Relaxed surfaces of Gd6Zn23 (Fm-3m)

Miller indices refer to the conventional cell with roughly a = 12.6 Å. A slab's termination, or an adsorbate's site, needn't be the most stable one. Unless it was free, the lattice is the bulk crystal's, which may come from another functional.

A (110) slab (12 Gd and 46 Zn atoms, net moment 0.8 μB), relaxed in r2SCAN with the first 27 atoms held:
58
Lattice="8.9391 0 0 0.0432 12.6265 0 0 0 22.9196" pbc="T T F"
Zn 0 0 10.771
Zn 4.47 0 10.771
Zn 2.217 1.562 10.771
Zn 6.722 1.564 10.771
Gd 8.937 3.676 10.771
Zn 3.097 4.128 10.771
Zn 5.841 4.115 10.771
Zn 4.491 6.313 10.771
Zn 3.141 8.511 10.771
Zn 5.885 8.498 10.771
Gd 0.045 8.951 10.771
Zn 2.26 11.062 10.771
Zn 6.765 11.064 10.771
Zn 4.472 2.177 12.149
Zn 4.511 10.449 12.149
Gd 1.896 6.323 12.627
Gd 7.086 6.303 12.627
Zn 0.009 1.569 12.984
Zn 2.246 3.157 13
Zn 6.715 3.157 13
Zn 4.482 4.744 13.016
Zn 4.5 7.883 13.016
Zn 2.267 9.47 13
Zn 6.737 9.47 13
Zn 8.973 11.057 12.984
Gd 6.344 0.01 13.374
Gd 2.638 12.616 13.374
Zn 8.945 4.116 7.829
Zn 0.036 8.51 7.83
Gd 2.478 0.003 8.255
Gd 6.505 12.624 8.255
Zn 2.224 3.129 8.532
Zn 6.722 3.125 8.525
Zn 4.482 4.593 8.475
Zn 4.499 8.034 8.475
Zn 2.261 9.499 8.524
Zn 6.758 9.497 8.531
Zn 0.039 11.084 8.549
Zn 8.943 1.543 8.551
Gd 1.978 6.321 8.794
Gd 7.003 6.306 8.792
Zn 4.471 2.117 9.275
Zn 4.511 10.51 9.276
Zn 0.019 4.135 13.829
Zn 8.964 8.49 13.832
Zn 0.022 6.309 15.051
Zn 4.495 6.317 15.138
Zn 8.981 12.623 15.243
Zn 1.4 2.255 15.28
Zn 7.586 2.284 15.29
Gd 4.488 2.728 15.261
Zn 2.26 4.814 15.282
Zn 6.715 4.8 15.307
Zn 2.257 7.81 15.314
Zn 6.736 7.801 15.293
Gd 4.502 9.835 15.269
Zn 1.413 10.34 15.291
Zn 7.587 10.365 15.281

A (110) slab (12 Gd and 46 Zn atoms, net moment 0.8 μB), relaxed in r2SCAN with the first 29 atoms held:
58
Lattice="8.9391 0 0 0.0432 12.6265 0 0 0 22.9196" pbc="T T F"
Zn 8.945 4.116 6.579
Zn 0.036 8.51 6.58
Gd 2.478 0.003 7.005
Gd 6.505 12.624 7.005
Zn 4.482 4.593 7.225
Zn 4.499 8.034 7.225
Zn 8.943 1.543 7.301
Zn 2.224 3.129 7.282
Zn 6.722 3.125 7.275
Zn 2.261 9.499 7.274
Zn 6.758 9.497 7.281
Zn 0.039 11.084 7.299
Gd 1.978 6.321 7.544
Gd 7.003 6.306 7.542
Zn 4.471 2.117 8.025
Zn 4.511 10.51 8.026
Zn 0 0 9.521
Zn 4.47 0 9.521
Zn 2.217 1.562 9.521
Zn 6.722 1.564 9.521
Gd 8.937 3.676 9.521
Zn 3.097 4.128 9.521
Zn 5.841 4.115 9.521
Zn 4.491 6.313 9.521
Zn 3.141 8.511 9.521
Zn 5.885 8.498 9.521
Gd 0.045 8.951 9.521
Zn 2.26 11.062 9.521
Zn 6.765 11.064 9.521
Zn 4.469 2.127 10.972
Zn 4.506 10.51 11
Gd 1.924 6.322 11.305
Gd 7.062 6.301 11.302
Zn 8.933 1.541 11.703
Zn 2.248 3.124 11.736
Zn 6.703 3.128 11.737
Zn 4.481 4.702 11.739
Zn 4.502 7.916 11.72
Zn 2.271 9.492 11.736
Zn 6.732 9.497 11.737
Zn 8.961 11.08 11.709
Gd 6.326 0.012 12.231
Gd 2.62 12.617 12.204
Zn 0.015 4.118 12.555
Zn 8.962 8.495 12.56
Zn 8.957 6.301 13.736
Zn 4.49 6.326 13.823
Zn 1.378 2.268 14.031
Zn 7.595 2.299 14.044
Gd 4.482 2.748 14.034
Zn 2.253 4.829 13.98
Zn 6.713 4.818 14.003
Zn 2.244 7.785 14.02
Zn 6.739 7.775 13.994
Gd 4.494 9.8 14.039
Zn 1.392 10.324 14.037
Zn 7.593 10.345 14.035
Zn 8.972 12.621 14.028

A (110) slab (12 Gd and 46 Zn atoms, net moment 0.8 μB), relaxed in r2SCAN with the first 29 atoms held:
58
Lattice="8.9391 0 0 0.0432 12.6265 0 0 0 22.9196" pbc="T T F"
Zn 1.4 2.255 6.39
Zn 7.586 2.284 6.38
Gd 4.488 2.728 6.408
Zn 2.26 4.814 6.387
Zn 6.715 4.8 6.363
Zn 2.257 7.81 6.356
Zn 6.736 7.801 6.377
Gd 4.502 9.835 6.401
Zn 1.413 10.34 6.379
Zn 7.587 10.365 6.389
Zn 8.981 12.623 6.426
Zn 4.495 6.317 6.531
Zn 0.022 6.309 6.618
Zn 0.019 4.135 7.841
Zn 8.964 8.49 7.838
Gd 6.344 0.01 8.296
Gd 2.638 12.616 8.296
Zn 0.009 1.569 8.686
Zn 2.246 3.157 8.669
Zn 6.715 3.157 8.669
Zn 4.482 4.744 8.653
Zn 4.5 7.883 8.653
Zn 2.267 9.47 8.669
Zn 6.737 9.47 8.669
Zn 8.973 11.057 8.686
Gd 1.896 6.323 9.043
Gd 7.086 6.303 9.043
Zn 4.472 2.177 9.521
Zn 4.511 10.449 9.521
Zn 0.004 -0.001 10.881
Zn 4.472 0.001 10.929
Zn 2.222 1.549 10.902
Zn 6.719 1.555 10.904
Gd 8.937 3.708 10.852
Zn 3.117 4.14 10.917
Zn 5.824 4.125 10.918
Zn 4.493 6.314 10.873
Zn 3.159 8.504 10.917
Zn 5.866 8.49 10.918
Gd 0.047 8.921 10.852
Zn 2.266 11.074 10.903
Zn 6.762 11.078 10.904
Zn 4.472 2.119 12.409
Zn 4.512 10.509 12.406
Gd 1.979 6.322 12.876
Gd 7.004 6.307 12.877
Zn 8.943 1.549 13.078
Zn 2.219 3.125 13.129
Zn 6.728 3.122 13.139
Zn 2.256 9.505 13.139
Zn 6.764 9.503 13.131
Zn 0.041 11.079 13.082
Zn 4.483 4.597 13.215
Zn 4.5 8.033 13.217
Gd 2.472 0.004 13.429
Gd 6.512 12.625 13.429
Zn 8.946 4.11 13.818
Zn 0.038 8.518 13.817

A (110) slab with Cl added as an adsorbate (1 Cl, 12 Gd and 46 Zn atoms), relaxed in r2SCAN with the first 29 atoms held:
59
Lattice="8.9391 0 0 0.0432 12.6265 0 0 0 22.9196" pbc="T T F"
Zn 8.945 4.116 6.579
Zn 0.036 8.51 6.58
Gd 2.478 0.003 7.005
Gd 6.505 12.624 7.005
Zn 4.482 4.593 7.225
Zn 4.499 8.034 7.225
Zn 8.943 1.543 7.301
Zn 2.224 3.129 7.282
Zn 6.722 3.125 7.275
Zn 2.261 9.499 7.274
Zn 6.758 9.497 7.281
Zn 0.039 11.084 7.299
Gd 1.978 6.321 7.544
Gd 7.003 6.306 7.542
Zn 4.471 2.117 8.025
Zn 4.511 10.51 8.026
Zn 0 0 9.521
Zn 4.47 0 9.521
Zn 2.217 1.562 9.521
Zn 6.722 1.564 9.521
Gd 8.937 3.676 9.521
Zn 3.097 4.128 9.521
Zn 5.841 4.115 9.521
Zn 4.491 6.313 9.521
Zn 3.141 8.511 9.521
Zn 5.885 8.498 9.521
Gd 0.045 8.951 9.521
Zn 2.26 11.062 9.521
Zn 6.765 11.064 9.521
Zn 4.474 2.124 10.987
Zn 4.509 10.503 10.986
Gd 1.925 6.321 11.301
Gd 7.057 6.305 11.301
Zn 0.01 1.557 11.694
Zn 2.258 3.131 11.742
Zn 6.697 3.135 11.743
Zn 4.481 4.721 11.724
Zn 4.501 7.907 11.722
Zn 2.285 9.491 11.742
Zn 6.725 9.495 11.741
Zn 8.973 11.07 11.693
Gd 6.372 0.006 12.209
Gd 2.611 12.62 12.21
Zn 0.014 4.136 12.531
Zn 0.029 8.49 12.531
Zn 0.022 6.314 13.729
Zn 4.492 6.317 13.846
Zn 8.938 0.001 14.016
Zn 1.347 2.304 14.039
Zn 7.616 2.317 14.042
Gd 4.484 2.83 14.04
Zn 6.742 4.845 14.024
Zn 2.236 4.853 14.003
Zn 2.242 7.783 14.021
Zn 6.747 7.778 14.001
Gd 4.497 9.796 14.038
Zn 1.364 10.308 14.042
Zn 7.636 10.322 14.038
Cl 4.472 -0.001 14.328

A (110) slab with OH added as an adsorbate (12 Gd, 1 H, 1 O and 46 Zn atoms, net moment 0.6 μB), relaxed in r2SCAN with the first 29 atoms held:
60
Lattice="8.9391 0 0 0.0432 12.6265 0 0 0 22.9196" pbc="T T F"
Zn 1.4 2.255 6.39
Zn 7.586 2.284 6.38
Gd 4.488 2.728 6.408
Zn 2.26 4.814 6.387
Zn 6.715 4.8 6.363
Zn 2.257 7.81 6.356
Zn 6.736 7.801 6.377
Gd 4.502 9.835 6.401
Zn 1.413 10.34 6.379
Zn 7.587 10.365 6.389
Zn 8.981 12.623 6.426
Zn 4.495 6.317 6.531
Zn 0.022 6.309 6.618
Zn 0.019 4.135 7.841
Zn 8.964 8.49 7.838
Gd 6.344 0.01 8.296
Gd 2.638 12.616 8.296
Zn 0.009 1.569 8.686
Zn 2.246 3.157 8.669
Zn 6.715 3.157 8.669
Zn 4.482 4.744 8.653
Zn 4.5 7.883 8.653
Zn 2.267 9.47 8.669
Zn 6.737 9.47 8.669
Zn 8.973 11.057 8.686
Gd 1.896 6.323 9.043
Gd 7.086 6.303 9.043
Zn 4.472 2.177 9.521
Zn 4.511 10.449 9.521
Zn 0.004 0.004 10.815
Zn 4.473 0.004 10.931
Zn 2.217 1.501 10.943
Zn 6.727 1.506 10.943
Gd 8.939 3.686 10.872
Zn 5.837 4.137 10.907
Zn 3.106 4.152 10.906
Zn 4.492 6.317 10.896
Zn 3.144 8.494 10.905
Zn 5.882 8.478 10.907
Gd 0.046 8.944 10.869
Zn 2.259 11.132 10.951
Zn 6.77 11.137 10.952
Zn 4.471 2.168 12.293
Zn 4.515 10.454 12.26
Gd 2.001 6.329 12.89
Gd 6.982 6.314 12.894
Zn 0.006 1.439 13.078
Zn 2.213 3.106 13.111
Zn 6.731 3.104 13.117
Zn 2.254 9.539 13.122
Zn 6.77 9.538 13.116
Zn 0.043 11.207 13.084
Zn 4.482 4.566 13.231
Zn 4.499 8.079 13.241
Gd 2.664 0.014 13.631
Gd 6.281 0.007 13.631
Zn 8.945 4.075 13.802
Zn 0.038 8.572 13.798
O 4.515 12.47 15.005
H 4.513 11.718 15.61

A (110) slab with OH added as an adsorbate (12 Gd, 1 H, 1 O and 46 Zn atoms, net moment 0.1 μB), relaxed in r2SCAN with the first 29 atoms held:
60
Lattice="8.9391 0 0 0.0432 12.6265 0 0 0 22.9196" pbc="T T F"
Zn 8.945 4.116 6.579
Zn 0.036 8.51 6.58
Gd 2.478 0.003 7.005
Gd 6.505 12.624 7.005
Zn 4.482 4.593 7.225
Zn 4.499 8.034 7.225
Zn 8.943 1.543 7.301
Zn 2.224 3.129 7.282
Zn 6.722 3.125 7.275
Zn 2.261 9.499 7.274
Zn 6.758 9.497 7.281
Zn 0.039 11.084 7.299
Gd 1.978 6.321 7.544
Gd 7.003 6.306 7.542
Zn 4.471 2.117 8.025
Zn 4.511 10.51 8.026
Zn 0 0 9.521
Zn 4.47 0 9.521
Zn 2.217 1.562 9.521
Zn 6.722 1.564 9.521
Gd 8.937 3.676 9.521
Zn 3.097 4.128 9.521
Zn 5.841 4.115 9.521
Zn 4.491 6.313 9.521
Zn 3.141 8.511 9.521
Zn 5.885 8.498 9.521
Gd 0.045 8.951 9.521
Zn 2.26 11.062 9.521
Zn 6.765 11.064 9.521
Zn 4.476 2.154 10.917
Zn 4.511 10.49 10.965
Gd 1.919 6.322 11.3
Gd 7.058 6.305 11.304
Zn 0.02 1.53 11.704
Zn 2.256 3.11 11.736
Zn 6.702 3.115 11.737
Zn 4.479 4.717 11.734
Zn 4.499 7.893 11.697
Zn 2.28 9.503 11.741
Zn 6.733 9.505 11.741
Zn 0.044 11.092 11.72
Gd 6.32 0.011 12.267
Gd 2.686 12.624 12.29
Zn 0.015 4.121 12.523
Zn 8.967 8.508 12.56
Zn 0.025 6.289 13.729
O 4.491 0.313 13.814
Zn 4.491 6.331 13.834
Zn 0.005 0.008 14.037
Gd 4.487 2.732 13.982
Zn 2.256 4.825 13.989
Zn 6.722 4.821 14.015
Zn 6.77 7.749 14.019
Zn 2.222 7.758 14.036
Gd 4.499 9.692 14.004
Zn 1.344 2.318 14.053
Zn 7.625 2.334 14.054
Zn 1.401 10.325 14.064
Zn 7.59 10.347 14.063
H 4.606 12.607 14.718
